Relaxed point defects in MgCd2Se2S (Cmc21)

Each is one defect in a periodic cell, named by the atoms that it adds and removes. Nearby atoms may have rearranged, and its site needn't be the most stable one. Unless it was free, the lattice is the bulk crystal's, which may come from another functional.

As in place of one Se atom (AsCd16Mg8S8Se15, charge +1), loosely relaxed in r2SCAN+rVV10:
48
Lattice="0 -7.286 6.8435 0 -7.286 -6.8435 12.6791 0 0" pbc="T T T"
S 0.013 -6.201 -4.527
S 6.337 -9.807 -4.388
Se 10.635 -9.66 -4.338
Se 2.043 -9.616 -4.333
Se 4.274 -5.964 -4.297
Se 8.423 -5.969 -4.229
Cd 4.3 -8.494 -3.619
Cd 8.38 -8.524 -3.609
Cd 10.758 -4.895 -3.61
Mg 12.674 -8.38 -3.474
Cd 1.969 -4.9 -3.526
Mg 6.326 -4.724 -3.473
Se 2.093 -12.194 -0.953
S 6.353 -12.103 -0.953
Se 4.296 -8.578 -0.953
S 12.636 -8.578 -1.038
As 1.4 -4.767 -0.991
S 6.262 -4.734 -1.006
Se 11.54 -4.716 -1.021
Se 10.562 -12.206 -0.909
Se 8.373 -8.583 -0.94
Se 4.285 -1.293 -0.878
Se 8.406 -1.342 -0.863
Cd 8.371 -13.385 -0.051
Mg 0.006 -13.34 -0.083
Cd 4.292 -13.347 -0.1
Cd 2.043 -9.721 -0.147
Cd 10.601 -9.734 -0.073
Cd 1.977 -2.382 -0.142
Cd 10.757 -2.294 -0.121
Mg 6.329 -9.865 -0.014
Cd 4.463 -6.201 -0.005
Cd 7.997 -6.234 0.002
Mg 6.32 -2.511 0.032
Mg 0.113 -6.595 0.253
S 6.325 -9.771 2.424
Se 2.03 -9.645 2.474
Se 8.37 -6.005 2.538
Se 10.625 -9.636 2.553
S 12.655 -6.207 2.582
Se 4.271 -5.999 2.554
Cd 4.264 -8.559 3.325
Cd 8.358 -8.549 3.335
Cd 10.643 -4.86 3.3
Cd 1.991 -4.826 3.256
Mg 0.017 -8.455 3.482
Mg 6.326 -4.734 3.457
S 0.03 -8.264 5.866

As in place of one Se atom (AsCd16Mg8S8Se15, charge +3), loosely relaxed in r2SCAN+rVV10:
48
Lattice="0 -7.286 6.8435 0 -7.286 -6.8435 12.6791 0 0" pbc="T T T"
Cd 1.992 -4.918 -4.582
S 12.565 -6.208 -4.469
S 6.485 -9.8 -4.415
Se 1.962 -9.737 -4.309
Se 10.664 -9.628 -4.271
Se 8.29 -5.964 -4.299
Cd 4.334 -8.857 -3.756
Se 4.184 -6.097 -3.717
Cd 10.573 -4.859 -3.613
Cd 8.453 -8.448 -3.515
Mg 12.671 -8.356 -3.373
Mg 6.372 -4.673 -3.289
As 2.949 -6.588 -1.657
Se 4.122 -8.65 -1.033
S 12.587 -8.418 -0.952
Se 10.763 -4.781 -0.967
S 12.589 -1.134 -1.018
Se 10.538 -12.125 -0.909
S 6.308 -11.859 -0.947
Se 8.332 -8.412 -0.895
S 6.507 -4.619 -0.888
Se 4.332 -1.316 -0.858
Se 8.411 -1.112 -0.921
Cd 4.328 -13.302 -0.759
Se 1.942 -12.252 -0.736
Mg 12.427 -13.506 -0.052
Cd 8.307 -13.212 -0.076
Cd 1.876 -9.666 -0.058
Cd 10.505 -9.657 -0.118
Cd 8.535 -5.915 -0.121
Mg 6.504 -2.408 0.029
Cd 10.554 -2.329 -0.029
Cd 1.987 -1.847 0.029
Mg 6.376 -9.644 0.064
Mg 12.262 -6.367 0.191
Cd 4.508 -5.619 0.181
S 6.319 -9.8 2.461
Se 10.598 -9.643 2.504
S 12.643 -6.173 2.522
Se 8.391 -6.024 2.501
Se 2.026 -9.64 2.584
Se 4.33 -5.97 2.755
Cd 4.31 -8.588 3.287
Cd 8.369 -8.519 3.299
Cd 10.58 -4.85 3.32
Mg 12.606 -8.437 3.41
Cd 1.97 -4.951 3.36
Mg 6.486 -4.693 3.462

As in place of one Se atom (AsCd16Mg8S8Se15, charge +2, atomic moments summing to 0.5 μB), relaxed in r2SCAN+rVV10:
48
Lattice="0 -7.286 6.8435 0 -7.286 -6.8435 12.6791 0 0" pbc="T T T"
S 12.647 -6.269 -4.529
S 6.331 -9.84 -4.36
Se 10.619 -9.686 -4.319
Se 2.036 -9.64 -4.302
Se 4.325 -6.037 -4.29
Se 8.394 -6.004 -4.247
Cd 2.002 -5.045 -3.715
Cd 10.702 -4.904 -3.745
Cd 4.306 -8.556 -3.564
Cd 8.363 -8.548 -3.591
Mg 6.337 -4.724 -3.455
Mg 12.654 -8.439 -3.448
As 1.301 -4.524 -1.162
Se 11.557 -4.56 -1.123
S 6.344 -12.097 -0.95
S 12.664 -8.566 -1.012
S 6.287 -4.726 -0.997
Se 2.097 -12.191 -0.911
Se 10.552 -12.188 -0.914
Se 4.263 -8.589 -0.905
Se 8.365 -8.576 -0.933
Se 4.294 -1.307 -0.865
Se 8.371 -1.331 -0.866
Cd 4.315 -13.361 -0.105
Cd 8.354 -13.378 -0.069
Mg 12.664 -13.308 -0.084
Cd 2.036 -9.738 -0.053
Cd 10.59 -9.72 -0.084
Cd 1.96 -2.208 -0.069
Cd 10.719 -2.158 -0.07
Mg 6.325 -9.868 -0.007
Cd 4.565 -6.229 0.025
Cd 7.991 -6.241 0.029
Mg 6.321 -2.522 0.07
Mg 12.618 -6.531 0.152
S 6.32 -9.787 2.428
Se 10.619 -9.632 2.544
S 0.011 -6.187 2.482
Se 2.021 -9.722 2.592
Se 4.262 -6.028 2.568
Se 8.384 -6.021 2.556
Cd 4.285 -8.578 3.345
Cd 8.343 -8.562 3.338
Cd 10.663 -4.892 3.3
Cd 2.008 -4.845 3.304
Mg 12.673 -8.419 3.442
Mg 6.328 -4.766 3.469
S 12.676 -8.207 5.829

As in place of one Se atom (AsCd32Mg16S16Se31, charge -1), relaxed in r2SCAN+rVV10:
96
Lattice="0 -14.572 0 -12.6791 -7.286 0 0 -7.286 -13.687" pbc="T T T"
Mg -6.351 -24.391 -13.675
Mg -6.35 -17.103 -13.674
Mg -0.003 -13.465 -13.683
S -0.012 -6.174 -11.275
Se -10.654 -24.242 -11.178
Se -8.381 -20.595 -11.162
S -6.351 -17.094 -11.239
Se -10.652 -16.947 -11.152
S -0.009 -13.457 -11.244
Se -8.389 -13.301 -11.18
S -6.349 -9.811 -11.238
Se -4.313 -20.59 -11.148
Se -2.041 -16.957 -11.139
Se -4.316 -13.306 -11.149
Se -2.039 -9.664 -11.143
Cd -8.405 -23.131 -10.366
Cd -10.648 -19.478 -10.381
Cd -2.02 -19.498 -10.369
Cd -8.386 -15.809 -10.362
Cd -4.311 -15.837 -10.375
Cd -2.045 -12.195 -10.379
Cd -4.311 -8.549 -10.376
Mg -12.669 -22.978 -10.254
Mg -6.352 -19.325 -10.265
Mg -6.366 -12.049 -10.257
Mg -0.003 -8.377 -10.254
Cd -10.664 -12.197 -10.236
S -6.36 -19.331 -7.83
S -0.008 -15.669 -7.823
S -6.326 -12.062 -7.823
S -0.042 -8.444 -7.817
Se -8.396 -23.11 -7.723
Se -10.661 -19.469 -7.729
Se -2.082 -19.503 -7.722
Se -4.303 -15.856 -7.725
Se -8.355 -15.836 -7.721
As -10.728 -12.241 -7.695
Se -2.043 -12.216 -7.729
Se -4.331 -8.565 -7.725
Cd -10.668 -24.368 -7.011
Cd -8.393 -20.596 -6.971
Cd -4.342 -20.605 -6.966
Cd -2.015 -16.967 -6.98
Cd -10.633 -16.926 -6.983
Cd -4.318 -13.325 -6.967
Cd -8.492 -13.229 -7.02
Cd -2.068 -9.694 -6.966
Mg -6.376 -9.833 -6.855
Mg -6.349 -17.107 -6.846
Mg -0.004 -13.465 -6.838
Mg -0.032 -6.206 -6.811
S -6.348 -17.105 -4.405
S -0.015 -13.46 -4.399
S -6.349 -9.817 -4.407
S -0.036 -6.187 -4.356
Se -8.378 -20.592 -4.314
Se -10.659 -16.952 -4.319
Se -2.045 -16.953 -4.315
Se -8.358 -13.312 -4.312
Se -4.32 -13.309 -4.31
Se -2.05 -9.674 -4.309
Se -10.661 -9.643 -4.308
Se -4.328 -6.025 -4.307
Cd -10.65 -19.482 -3.552
Cd -8.387 -15.824 -3.557
Cd -10.639 -12.189 -3.598
Cd -8.397 -8.558 -3.551
Cd -4.314 -15.839 -3.549
Cd -2.052 -12.202 -3.545
Cd -4.317 -8.556 -3.543
Cd -2.059 -4.908 -3.531
Mg -6.354 -19.326 -3.419
Mg -0.006 -15.692 -3.416
Mg -6.356 -12.044 -3.413
Mg -0.014 -8.415 -3.408
S -6.344 -12.045 -0.97
S -0.018 -8.412 -0.973
S -6.344 -4.756 -0.985
S -0.014 -1.123 -0.978
Se -10.655 -19.486 -0.909
Se -8.373 -15.845 -0.901
Se -4.317 -15.842 -0.89
Se -10.66 -12.2 -0.914
Se -2.045 -12.199 -0.894
Se -8.377 -8.561 -0.896
Se -4.315 -8.556 -0.886
Se -2.047 -4.91 -0.874
Cd -10.645 -16.955 -0.121
Cd -8.395 -13.313 -0.13
Cd -4.311 -13.313 -0.11
Cd -10.649 -9.676 -0.121
Cd -2.048 -9.676 -0.101
Cd -8.383 -6.028 -0.122
Cd -4.318 -6.026 -0.111
Cd -2.048 -2.379 -0.106
Mg -0.007 -13.464 -0.002

As in place of one Se atom (AsCd32Mg16S16Se31, atomic moments summing to 0.6 μB), relaxed in r2SCAN+rVV10:
96
Lattice="0 -14.572 0 -12.6791 -7.286 0 0 -7.286 -13.687" pbc="T T T"
Mg -6.359 -24.388 -13.68
Mg -12.661 -28.021 -13.628
S -6.34 -17.101 -11.257
S -12.588 -13.396 -11.179
S -0.003 -13.433 -11.248
Se -8.334 -13.324 -11.182
S -6.359 -9.805 -11.241
Se -10.65 -24.212 -11.139
Se -8.372 -20.578 -11.137
Se -4.289 -20.581 -11.134
Se -2.048 -16.955 -11.125
Se -10.675 -16.936 -11.14
Se -4.295 -13.296 -11.132
Se -2.03 -9.619 -11.118
Cd -8.383 -23.105 -10.354
Cd -10.646 -19.467 -10.377
Cd -2.001 -19.491 -10.368
Cd -8.388 -15.847 -10.415
Cd -4.317 -15.83 -10.38
Cd -2.027 -12.16 -10.384
Cd -4.325 -8.544 -10.375
Mg -6.331 -19.32 -10.254
Mg -0.021 -15.661 -10.269
Cd -10.496 -12.137 -10.278
Mg -6.332 -12.037 -10.263
Mg -12.675 -15.632 -10.223
S -6.345 -19.359 -7.818
Se -8.386 -15.941 -7.764
S -0.083 -15.624 -7.836
S -6.393 -12.073 -7.83
S -0.043 -8.413 -7.787
Se -8.437 -23.144 -7.714
Se -10.67 -19.498 -7.726
Se -2.016 -19.499 -7.71
Se -4.335 -15.851 -7.727
Se -2.08 -12.193 -7.73
Se -4.363 -8.573 -7.724
As -10.743 -12.207 -7.639
Cd -8.441 -13.416 -7.098
Cd -10.77 -24.258 -7.05
Cd -8.395 -20.617 -6.971
Cd -4.299 -20.614 -6.972
Cd -10.687 -16.971 -6.961
Cd -2.062 -16.963 -6.963
Cd -4.346 -13.318 -6.965
Cd -2.091 -9.674 -6.958
Mg -6.337 -17.142 -6.821
Mg -0.044 -13.428 -6.816
Mg -6.407 -9.844 -6.838
Mg -0.057 -6.242 -6.678
S -6.361 -17.09 -4.39
S -0.027 -13.45 -4.384
Se -8.424 -13.287 -4.413
S -6.366 -9.816 -4.404
Se -10.691 -9.649 -4.356
Se -8.389 -20.593 -4.318
Se -10.673 -16.94 -4.31
Se -2.047 -16.942 -4.307
Se -4.336 -13.305 -4.312
Se -2.063 -9.672 -4.302
S -0.056 -6.184 -4.274
Se -4.33 -6.02 -4.318
Cd -8.404 -15.802 -3.566
Cd -10.666 -12.164 -3.552
Cd -8.421 -8.563 -3.572
Cd -10.657 -19.478 -3.548
Cd -4.317 -15.833 -3.529
Cd -2.066 -12.198 -3.514
Cd -4.332 -8.551 -3.538
Cd -2.096 -4.881 -3.488
Mg -6.359 -19.326 -3.416
Mg -0.016 -15.678 -3.393
Mg -6.383 -12.05 -3.437
Mg -0.034 -8.431 -3.361
S -6.355 -12.059 -0.994
S -6.348 -4.76 -0.979
S -0.012 -1.101 -0.952
Se -10.65 -19.478 -0.892
Se -8.382 -15.825 -0.907
Se -4.321 -15.836 -0.876
Se -10.651 -12.193 -0.894
Se -2.034 -12.213 -0.857
Se -8.394 -8.571 -0.91
Se -4.322 -8.551 -0.883
S -0.021 -8.423 -0.933
Se -2.055 -4.89 -0.842
Cd -8.385 -6.042 -0.153
Cd -10.636 -16.954 -0.111
Cd -8.39 -13.305 -0.098
Cd -4.319 -13.307 -0.103
Cd -10.662 -9.669 -0.106
Cd -2.068 -9.684 -0.088
Cd -4.323 -6.027 -0.094
Cd -2.049 -2.357 -0.082
Mg -6.357 -9.827 -0.009
Mg -0.009 -6.171 0
